Relaxed structures from a DFT study of gaseous Zr(NH2)2; name: diamidozirconium

They can include metastable forms and fragments. An ion may have rearranged or come apart. Learned potentials proposed many of the starting structures.

The neutral form of Zr(NH2)2 (4 H, 2 N and 1 Zr atoms, singlet), relaxed in ωB97X-D3(BJ):
7
pbc="F F F"
Zr -0.123 -0.581 -0.695
N 1.565 -0.774 0.385
H 1.926 -0.262 1.178
H 2.233 -1.504 0.147
N -1.563 0.788 -0.368
H -2.386 0.807 -0.965
H -1.652 1.526 0.317

The cation of Zr(NH2)2 (4 H, 2 N and 1 Zr atoms, charge +1, doublet), relaxed in ωB97X-D3(BJ):
7
pbc="F F F"
Zr -0.01 -0.513 -1.052
N 1.416 -0.687 0.283
H 1.703 -0.012 0.984
H 1.941 -1.546 0.434
N -1.388 0.702 -0.37
H -2.38 0.597 -0.577
H -1.281 1.459 0.297

The anion of Zr(NH2)2 (4 H, 2 N and 1 Zr atoms, charge -1, doublet), relaxed in ωB97X-D3(BJ):
7
pbc="F F F"
Zr -0.045 -0.389 -0.602
N 1.684 -0.81 0.455
H 2.123 -0.496 1.308
H 2.28 -1.523 0.032
N -1.678 0.864 -0.373
H -2.367 0.812 -1.124
H -1.997 1.542 0.303
